Relaxed structures from a DFT study of H2 adsorbed on Mo(110) precovered with 7.1 CO per nm²

They can include metastable forms and reference structures, such as a clean host or a free molecule. Learned potentials proposed many of the starting structures, and made any amorphous part.

A slab (C8H2Mo64O8), relaxed in rev-vdW-DF2 with the first 32 atoms held:
82
Lattice="10.9074 0 0 -3.6358 10.2836 0 0 0 22.5" pbc="T T F"
Mo 0 0 6
Mo 2.727 0 6
Mo 5.454 0 6
Mo 8.181 0 6
Mo -0.909 2.571 6
Mo 1.818 2.571 6
Mo 4.545 2.571 6
Mo 7.272 2.571 6
Mo -1.818 5.142 6
Mo 0.909 5.142 6
Mo 3.636 5.142 6
Mo 6.363 5.142 6
Mo -2.727 7.713 6
Mo 0 7.713 6
Mo 2.727 7.713 6
Mo 5.454 7.713 6
Mo 0.909 1.285 8.226
Mo 3.636 1.285 8.226
Mo 6.363 1.285 8.226
Mo 9.089 1.285 8.226
Mo 0 3.856 8.226
Mo 2.727 3.856 8.226
Mo 5.454 3.856 8.226
Mo 8.181 3.856 8.226
Mo -0.909 6.427 8.226
Mo 1.818 6.427 8.226
Mo 4.545 6.427 8.226
Mo 7.272 6.427 8.226
Mo -1.818 8.998 8.226
Mo 0.909 8.998 8.226
Mo 3.636 8.998 8.226
Mo 6.363 8.998 8.226
Mo 4.533 2.574 10.433
Mo 3.649 5.13 10.438
Mo 9.069 5.116 10.42
Mo 0.018 7.74 10.423
Mo 2.724 7.677 10.435
Mo 5.45 7.713 10.446
Mo 5.458 0.01 10.491
Mo 10.895 0.017 10.451
Mo -0.896 2.572 10.457
Mo 1.826 2.561 10.455
Mo 7.271 2.558 10.489
Mo 0.903 5.136 10.507
Mo 6.365 5.16 10.457
Mo 8.178 7.713 10.516
Mo -0.932 10.278 10.458
Mo 4.558 10.276 10.469
Mo 6.338 1.318 12.633
Mo 0.008 3.87 12.616
Mo 8.189 3.865 12.607
Mo 1.845 6.448 12.601
Mo 7.269 6.43 12.637
Mo -1.829 9.028 12.62
Mo 0.897 8.985 12.604
Mo 0.896 1.291 12.656
Mo 3.636 1.294 12.703
Mo 9.121 1.302 12.677
Mo 2.731 3.832 12.701
Mo 5.459 3.871 12.666
Mo 4.544 6.435 12.685
Mo 3.663 9.043 12.676
Mo 6.379 8.982 12.715
Mo -0.903 6.441 12.755
C 7.923 0.04 14.076
C -1.77 5.269 14.172
C -0.036 7.553 14.213
C 1.78 4.21 14.448
C 3.698 7.033 14.438
C 7.312 8.435 14.425
C 4.503 0.962 14.507
H 1.377 1.194 14.536
H 0.561 1.405 14.564
C 5.085 4.239 14.639
O 8.336 0.951 14.814
O 8.759 4.717 15.167
O 0.322 8.057 15.234
O 1.348 4.379 15.523
O 3.337 7.212 15.535
O 7.726 8.212 15.499
O 4.913 0.838 15.591
O 4.951 4.359 15.783

A slab (C8H2Mo64O8), relaxed in rev-vdW-DF2 with the first 32 atoms held:
82
Lattice="10.9074 0 0 -3.6358 10.2836 0 0 0 22.5" pbc="T T F"
Mo 0 0 6
Mo 2.727 0 6
Mo 5.454 0 6
Mo 8.181 0 6
Mo -0.909 2.571 6
Mo 1.818 2.571 6
Mo 4.545 2.571 6
Mo 7.272 2.571 6
Mo -1.818 5.142 6
Mo 0.909 5.142 6
Mo 3.636 5.142 6
Mo 6.363 5.142 6
Mo -2.727 7.713 6
Mo 0 7.713 6
Mo 2.727 7.713 6
Mo 5.454 7.713 6
Mo 0.909 1.285 8.226
Mo 3.636 1.285 8.226
Mo 6.363 1.285 8.226
Mo 9.089 1.285 8.226
Mo 0 3.856 8.226
Mo 2.727 3.856 8.226
Mo 5.454 3.856 8.226
Mo 8.181 3.856 8.226
Mo -0.909 6.427 8.226
Mo 1.818 6.427 8.226
Mo 4.545 6.427 8.226
Mo 7.272 6.427 8.226
Mo -1.818 8.998 8.226
Mo 0.909 8.998 8.226
Mo 3.636 8.998 8.226
Mo 6.363 8.998 8.226
Mo 10.899 0.015 10.447
Mo 4.539 2.573 10.436
Mo 3.649 5.128 10.437
Mo 9.066 5.122 10.42
Mo 0.016 7.74 10.426
Mo 2.725 7.668 10.429
Mo 5.451 7.716 10.448
Mo 5.456 -0.001 10.483
Mo 8.19 0.002 10.47
Mo -0.896 2.57 10.458
Mo 1.831 2.559 10.457
Mo 7.262 2.563 10.497
Mo 0.902 5.135 10.505
Mo 6.363 5.167 10.454
Mo 8.174 7.718 10.519
Mo -0.93 10.282 10.462
Mo 0 3.86 12.614
Mo 8.184 3.884 12.587
Mo 1.837 6.435 12.602
Mo 7.263 6.441 12.643
Mo -1.832 9.035 12.621
Mo 0.899 8.989 12.603
Mo 3.626 9.006 12.634
Mo 0.885 1.301 12.66
Mo 3.669 1.287 12.71
Mo 9.138 1.287 12.669
Mo 6.363 1.374 12.687
Mo 2.736 3.833 12.701
Mo 5.45 3.895 12.681
Mo -0.899 6.448 12.745
Mo 4.548 6.432 12.684
Mo 6.379 9.008 12.738
C 7.785 0.063 13.987
C -1.81 5.312 14.175
C 0.02 7.481 14.231
C 1.774 4.234 14.437
C 7.35 8.466 14.428
C 4.438 0.874 14.54
H 1.426 1.198 14.515
C 3.747 7.023 14.459
O 7.855 1.205 14.551
H 0.597 1.369 14.568
C 5.064 4.217 14.659
O 8.739 4.813 15.203
O 0.377 7.929 15.273
O 1.342 4.411 15.511
O 7.789 8.257 15.496
O 4.791 0.708 15.637
O 3.404 7.21 15.559
O 4.923 4.313 15.804

A slab (C8H2Mo64O8), relaxed in rev-vdW-DF2 with the first 32 atoms held:
82
Lattice="10.9074 0 0 -3.6358 10.2836 0 0 0 22.5" pbc="T T F"
Mo 0 0 6
Mo 2.727 0 6
Mo 5.454 0 6
Mo 8.181 0 6
Mo -0.909 2.571 6
Mo 1.818 2.571 6
Mo 4.545 2.571 6
Mo 7.272 2.571 6
Mo -1.818 5.142 6
Mo 0.909 5.142 6
Mo 3.636 5.142 6
Mo 6.363 5.142 6
Mo -2.727 7.713 6
Mo 0 7.713 6
Mo 2.727 7.713 6
Mo 5.454 7.713 6
Mo 0.909 1.285 8.226
Mo 3.636 1.285 8.226
Mo 6.363 1.285 8.226
Mo 9.089 1.285 8.226
Mo 0 3.856 8.226
Mo 2.727 3.856 8.226
Mo 5.454 3.856 8.226
Mo 8.181 3.856 8.226
Mo -0.909 6.427 8.226
Mo 1.818 6.427 8.226
Mo 4.545 6.427 8.226
Mo 7.272 6.427 8.226
Mo -1.818 8.998 8.226
Mo 0.909 8.998 8.226
Mo 3.636 8.998 8.226
Mo 6.363 8.998 8.226
Mo 0.01 0.006 10.445
Mo 7.293 2.598 10.429
Mo 6.336 5.128 10.444
Mo -2.719 7.736 10.438
Mo 2.758 7.728 10.437
Mo 1.785 10.272 10.434
Mo 2.713 0.001 10.456
Mo 8.187 0.008 10.509
Mo -0.902 2.561 10.456
Mo 1.825 2.58 10.483
Mo 4.562 2.557 10.489
Mo 0.906 5.146 10.464
Mo 3.624 5.138 10.46
Mo -1.812 5.154 10.509
Mo 0.004 7.697 10.482
Mo 5.48 7.694 10.456
Mo 9.092 1.259 12.591
Mo 8.188 3.822 12.619
Mo 2.768 3.866 12.614
Mo 5.443 3.887 12.624
Mo -0.941 6.449 12.633
Mo -1.822 9.011 12.624
Mo 0.91 9.006 12.592
Mo 3.623 8.97 12.602
Mo 0.914 1.262 12.668
Mo 3.645 1.33 12.728
Mo -0.012 3.835 12.662
Mo 1.777 6.369 12.691
Mo 4.502 6.428 12.699
Mo 6.374 9.007 12.704
Mo 6.375 1.277 12.782
Mo 7.27 6.424 12.781
C 0.765 5.366 14.094
C 5.483 0.122 14.208
C 7.444 2.261 14.192
C 8.251 7.476 14.218
C 6.295 5.399 14.261
C 3.651 7.027 14.448
H 0.35 1.766 14.46
C 3.145 2.274 14.454
C 5.609 9.648 14.46
H 0.774 1.051 14.59
O 0.179 4.579 14.848
O 7.961 2.728 15.166
O -2.195 7.944 15.218
O 1.505 9.837 15.203
O 5.984 4.928 15.307
O 2.956 2.744 15.51
O 5.285 9.922 15.548
O 3.378 7.293 15.552

A slab (C8H2Mo64O8), relaxed in rev-vdW-DF2 with the first 32 atoms held:
82
Lattice="10.9074 0 0 -3.6358 10.2836 0 0 0 22.5" pbc="T T F"
Mo 0 0 6
Mo 2.727 0 6
Mo 5.454 0 6
Mo 8.181 0 6
Mo -0.909 2.571 6
Mo 1.818 2.571 6
Mo 4.545 2.571 6
Mo 7.272 2.571 6
Mo -1.818 5.142 6
Mo 0.909 5.142 6
Mo 3.636 5.142 6
Mo 6.363 5.142 6
Mo -2.727 7.713 6
Mo 0 7.713 6
Mo 2.727 7.713 6
Mo 5.454 7.713 6
Mo 0.909 1.285 8.226
Mo 3.636 1.285 8.226
Mo 6.363 1.285 8.226
Mo 9.089 1.285 8.226
Mo 0 3.856 8.226
Mo 2.727 3.856 8.226
Mo 5.454 3.856 8.226
Mo 8.181 3.856 8.226
Mo -0.909 6.427 8.226
Mo 1.818 6.427 8.226
Mo 4.545 6.427 8.226
Mo 7.272 6.427 8.226
Mo -1.818 8.998 8.226
Mo 0.909 8.998 8.226
Mo 3.636 8.998 8.226
Mo 6.363 8.998 8.226
Mo 5.437 0.017 10.445
Mo 7.274 2.561 10.446
Mo -1.816 5.138 10.427
Mo -0.002 7.713 10.44
Mo 5.483 7.697 10.366
Mo -0.002 0.012 10.465
Mo 1.821 2.568 10.465
Mo 4.545 2.579 10.466
Mo 9.976 2.553 10.479
Mo 3.622 5.139 10.457
Mo 6.368 5.121 10.468
Mo 0.92 5.166 10.473
Mo -2.71 7.716 10.466
Mo 2.732 7.721 10.485
Mo -0.914 10.274 10.475
Mo 4.548 10.278 10.485
Mo 6.374 1.287 12.649
Mo 5.459 3.841 12.605
Mo -0.019 3.873 12.626
Mo 4.539 6.437 12.622
Mo -1.773 9.004 12.62
Mo 3.655 8.989 12.59
Mo 6.364 9.004 12.637
Mo 0.907 1.266 12.687
Mo 3.598 1.314 12.734
Mo 9.042 1.351 12.692
Mo 2.749 3.861 12.684
Mo 8.159 3.854 12.711
Mo 1.738 6.424 12.67
Mo 7.27 6.431 12.689
Mo -0.914 6.456 12.704
Mo 0.925 9.001 12.682
C 10.393 0.066 14.012
C 3.418 5.604 14.007
C 7.154 4.092 14.448
C 6.398 7.053 14.417
C 1.877 8.705 14.449
H 6.628 1.237 14.547
H 5.784 1.384 14.474
C 2.791 1.87 14.505
C -0.627 4.297 14.531
C -1.438 7.338 14.453
O 10.453 1.193 14.585
O 2.38 5.17 14.584
O 6.663 4.126 15.513
O 6.11 7.252 15.531
O -1.635 7.785 15.518
O 2.347 8.566 15.513
O 2.454 2.1 15.6
O -0.783 4.411 15.677

A slab (C8H2Mo64O8), relaxed in rev-vdW-DF2 with the first 32 atoms held:
82
Lattice="10.9074 0 0 -3.6358 10.2836 0 0 0 22.5" pbc="T T F"
Mo 0 0 6
Mo 2.727 0 6
Mo 5.454 0 6
Mo 8.181 0 6
Mo -0.909 2.571 6
Mo 1.818 2.571 6
Mo 4.545 2.571 6
Mo 7.272 2.571 6
Mo -1.818 5.142 6
Mo 0.909 5.142 6
Mo 3.636 5.142 6
Mo 6.363 5.142 6
Mo -2.727 7.713 6
Mo 0 7.713 6
Mo 2.727 7.713 6
Mo 5.454 7.713 6
Mo 0.909 1.285 8.226
Mo 3.636 1.285 8.226
Mo 6.363 1.285 8.226
Mo 9.089 1.285 8.226
Mo 0 3.856 8.226
Mo 2.727 3.856 8.226
Mo 5.454 3.856 8.226
Mo 8.181 3.856 8.226
Mo -0.909 6.427 8.226
Mo 1.818 6.427 8.226
Mo 4.545 6.427 8.226
Mo 7.272 6.427 8.226
Mo -1.818 8.998 8.226
Mo 0.909 8.998 8.226
Mo 3.636 8.998 8.226
Mo 6.363 8.998 8.226
Mo 4.524 2.539 10.449
Mo 1.811 2.567 10.428
Mo 3.651 5.134 10.434
Mo 9.074 5.117 10.429
Mo 0.011 7.737 10.418
Mo 2.718 7.679 10.442
Mo 5.445 7.715 10.444
Mo 10.895 0.022 10.456
Mo -0.897 2.575 10.454
Mo 7.292 2.564 10.466
Mo 0.894 5.141 10.507
Mo 6.355 5.148 10.478
Mo -2.724 7.711 10.521
Mo -0.923 10.282 10.475
Mo 1.832 10.273 10.455
Mo 4.543 10.277 10.476
Mo 0.904 1.289 12.639
Mo 3.629 1.317 12.619
Mo 0.036 3.87 12.611
Mo 8.217 3.856 12.626
Mo 7.253 6.44 12.65
Mo 1.841 6.46 12.601
Mo -1.823 9.03 12.624
Mo 0.915 8.993 12.596
Mo 6.306 1.31 12.7
Mo 9.1 1.322 12.677
Mo 2.734 3.82 12.656
Mo 5.505 3.916 12.689
Mo 4.501 6.448 12.707
Mo 6.373 8.962 12.711
Mo 3.68 9.057 12.704
Mo -0.904 6.431 12.795
C 4.42 10.273 14.115
C -1.537 5.103 14.179
C -0.198 7.745 14.154
C 5.367 1.868 14.42
C 5.891 5.017 14.359
C 3.579 7.027 14.426
C 7.287 8.462 14.447
H 0.442 1.505 14.522
C 1.996 4.087 14.53
H 1.172 1.097 14.563
O 8.636 0.805 14.85
O 9.043 4.42 15.115
O 0.189 8.437 15.064
O 6.162 5.401 15.44
O 4.973 2.001 15.515
O 3.177 7.199 15.511
O 7.676 8.272 15.533
O 1.64 4.217 15.63

A slab (C8H2Mo64O8), relaxed in rev-vdW-DF2 with the first 32 atoms held:
82
Lattice="10.9074 0 0 -3.6358 10.2836 0 0 0 22.5" pbc="T T F"
Mo 0 0 6
Mo 2.727 0 6
Mo 5.454 0 6
Mo 8.181 0 6
Mo -0.909 2.571 6
Mo 1.818 2.571 6
Mo 4.545 2.571 6
Mo 7.272 2.571 6
Mo -1.818 5.142 6
Mo 0.909 5.142 6
Mo 3.636 5.142 6
Mo 6.363 5.142 6
Mo -2.727 7.713 6
Mo 0 7.713 6
Mo 2.727 7.713 6
Mo 5.454 7.713 6
Mo 0.909 1.285 8.226
Mo 3.636 1.285 8.226
Mo 6.363 1.285 8.226
Mo 9.089 1.285 8.226
Mo 0 3.856 8.226
Mo 2.727 3.856 8.226
Mo 5.454 3.856 8.226
Mo 8.181 3.856 8.226
Mo -0.909 6.427 8.226
Mo 1.818 6.427 8.226
Mo 4.545 6.427 8.226
Mo 7.272 6.427 8.226
Mo -1.818 8.998 8.226
Mo 0.909 8.998 8.226
Mo 3.636 8.998 8.226
Mo 6.363 8.998 8.226
Mo 0.002 0 10.436
Mo 1.797 2.581 10.436
Mo 0.927 5.128 10.445
Mo 6.348 5.16 10.436
Mo 5.474 7.71 10.413
Mo 2.741 0.033 10.453
Mo 5.452 0 10.456
Mo -0.89 2.557 10.459
Mo 4.523 2.573 10.473
Mo 7.287 2.605 10.452
Mo -1.813 5.146 10.488
Mo 3.637 5.146 10.464
Mo -0.005 7.699 10.48
Mo 2.737 7.728 10.469
Mo 8.168 7.723 10.46
Mo 4.535 10.253 10.456
Mo 3.599 1.307 12.6
Mo 8.154 3.852 12.588
Mo -0.913 6.398 12.598
Mo 3.663 8.975 12.607
Mo 0.933 1.246 12.709
Mo 6.305 1.228 12.671
Mo 9.137 1.327 12.69
Mo 2.692 3.83 12.69
Mo 5.488 3.849 12.704
Mo 0.035 3.854 12.659
Mo 1.814 6.437 12.691
Mo 4.524 6.381 12.677
Mo 7.237 6.419 12.659
Mo -1.857 8.963 12.69
Mo 0.909 9 12.684
Mo 6.319 8.995 12.706
C 5.619 0.061 14.133
C 9.786 2.585 14.099
C 3.698 5.231 14.108
C -2.485 7.688 14.096
C 1.874 0.824 14.458
C 6.368 3.352 14.46
C 0.843 6.701 14.451
C 5.441 9.429 14.478
O -0.662 3.469 14.833
O 3.153 4.379 14.834
O 7.988 6.795 14.831
O 1.418 9.59 14.917
O 2.313 0.706 15.534
O 6.761 3.2 15.549
O 0.393 6.748 15.525
O 5.033 9.579 15.562
H 3.469 7.527 16.747
H 3.262 6.813 16.855

A slab (C8H2Mo64O8), relaxed in rev-vdW-DF2 with the first 32 atoms held:
82
Lattice="10.9074 0 0 -3.6358 10.2836 0 0 0 22.5" pbc="T T F"
Mo 0 0 6
Mo 2.727 0 6
Mo 5.454 0 6
Mo 8.181 0 6
Mo -0.909 2.571 6
Mo 1.818 2.571 6
Mo 4.545 2.571 6
Mo 7.272 2.571 6
Mo -1.818 5.142 6
Mo 0.909 5.142 6
Mo 3.636 5.142 6
Mo 6.363 5.142 6
Mo -2.727 7.713 6
Mo 0 7.713 6
Mo 2.727 7.713 6
Mo 5.454 7.713 6
Mo 0.909 1.285 8.226
Mo 3.636 1.285 8.226
Mo 6.363 1.285 8.226
Mo 9.089 1.285 8.226
Mo 0 3.856 8.226
Mo 2.727 3.856 8.226
Mo 5.454 3.856 8.226
Mo 8.181 3.856 8.226
Mo -0.909 6.427 8.226
Mo 1.818 6.427 8.226
Mo 4.545 6.427 8.226
Mo 7.272 6.427 8.226
Mo -1.818 8.998 8.226
Mo 0.909 8.998 8.226
Mo 3.636 8.998 8.226
Mo 6.363 8.998 8.226
Mo 0.024 0.019 10.439
Mo 5.479 0.02 10.433
Mo 9.973 2.549 10.435
Mo 4.518 2.55 10.43
Mo 0.936 5.162 10.434
Mo 6.39 5.164 10.435
Mo -0.028 7.69 10.44
Mo 5.429 7.693 10.436
Mo 1.806 2.587 10.489
Mo 7.261 2.587 10.49
Mo -1.805 5.128 10.498
Mo 3.648 5.125 10.492
Mo 2.717 7.727 10.489
Mo 8.167 7.73 10.494
Mo -0.898 10.269 10.492
Mo 4.555 10.267 10.491
Mo 0.928 1.259 12.62
Mo 3.616 1.308 12.615
Mo 6.382 1.27 12.619
Mo 9.064 1.307 12.616
Mo 2.727 3.856 12.623
Mo 8.175 3.86 12.632
Mo -0.93 6.446 12.634
Mo 1.828 6.407 12.616
Mo 7.292 6.405 12.62
Mo 4.527 6.451 12.618
Mo -1.818 8.985 12.628
Mo 3.638 8.999 12.625
Mo 0.919 9.007 12.745
Mo 5.447 3.85 12.759
Mo 0 3.853 12.756
Mo 6.363 8.999 12.775
C 4.413 2.871 14.221
C 9.86 2.858 14.196
C 1.061 4.836 14.202
C 6.42 4.876 14.229
C 5.282 8.043 14.223
C -3.487 9.972 14.224
C 1.968 9.964 14.214
C -0.15 8.166 14.278
O 0.573 0.15 15.238
O 3.994 2.426 15.244
O 9.445 2.408 15.221
O 1.474 5.272 15.235
O 5.997 0.107 15.255
O 6.733 5.303 15.294
O 4.856 7.615 15.25
O -0.49 7.888 15.376
H -1.842 5.344 15.597
H -1.126 5.431 15.804

A slab (C8H2Mo64O8), relaxed in rev-vdW-DF2 with the first 32 atoms held:
82
Lattice="10.9074 0 0 -3.6358 10.2836 0 0 0 22.5" pbc="T T F"
Mo 0 0 6
Mo 2.727 0 6
Mo 5.454 0 6
Mo 8.181 0 6
Mo -0.909 2.571 6
Mo 1.818 2.571 6
Mo 4.545 2.571 6
Mo 7.272 2.571 6
Mo -1.818 5.142 6
Mo 0.909 5.142 6
Mo 3.636 5.142 6
Mo 6.363 5.142 6
Mo -2.727 7.713 6
Mo 0 7.713 6
Mo 2.727 7.713 6
Mo 5.454 7.713 6
Mo 0.909 1.285 8.226
Mo 3.636 1.285 8.226
Mo 6.363 1.285 8.226
Mo 9.089 1.285 8.226
Mo 0 3.856 8.226
Mo 2.727 3.856 8.226
Mo 5.454 3.856 8.226
Mo 8.181 3.856 8.226
Mo -0.909 6.427 8.226
Mo 1.818 6.427 8.226
Mo 4.545 6.427 8.226
Mo 7.272 6.427 8.226
Mo -1.818 8.998 8.226
Mo 0.909 8.998 8.226
Mo 3.636 8.998 8.226
Mo 6.363 8.998 8.226
Mo 2.75 0.016 10.431
Mo 8.204 0.021 10.43
Mo 1.793 2.55 10.433
Mo 3.668 5.156 10.443
Mo 2.703 7.692 10.437
Mo 8.169 7.683 10.438
Mo 4.522 2.573 10.475
Mo 7.231 2.554 10.454
Mo 9.99 2.585 10.481
Mo -1.812 5.141 10.468
Mo 0.909 5.131 10.498
Mo 6.369 5.138 10.462
Mo -0.015 7.735 10.483
Mo 5.443 7.732 10.491
Mo -3.617 10.266 10.493
Mo 1.839 10.268 10.503
Mo 0.905 1.306 12.618
Mo 3.655 1.267 12.614
Mo 6.345 1.299 12.649
Mo 9.081 1.285 12.599
Mo 0.039 3.838 12.618
Mo 4.574 6.406 12.62
Mo 1.803 6.456 12.615
Mo 7.236 6.457 12.619
Mo 0.907 9.01 12.623
Mo 6.364 8.995 12.625
Mo 5.498 3.86 12.713
Mo 8.23 3.921 12.701
Mo -0.872 6.418 12.671
Mo 2.738 3.85 12.761
Mo -1.821 8.99 12.769
Mo 3.643 8.996 12.755
C -1.594 4.831 14.118
C 1.7 2.884 14.225
C 8.048 7.984 14.198
C 2.563 8.062 14.209
C -0.796 9.981 14.223
C 4.722 9.992 14.177
C 3.693 4.875 14.261
C 6.416 3.585 14.507
O -0.961 5.524 14.906
H 5.694 0.739 15.136
O 8.758 0.175 15.204
O 7.612 7.468 15.186
O 2.113 7.663 15.239
O 3.234 0.127 15.263
O 1.281 2.457 15.256
O 3.942 5.335 15.326
H 6.292 0.998 15.526
O 6.694 3.497 15.635
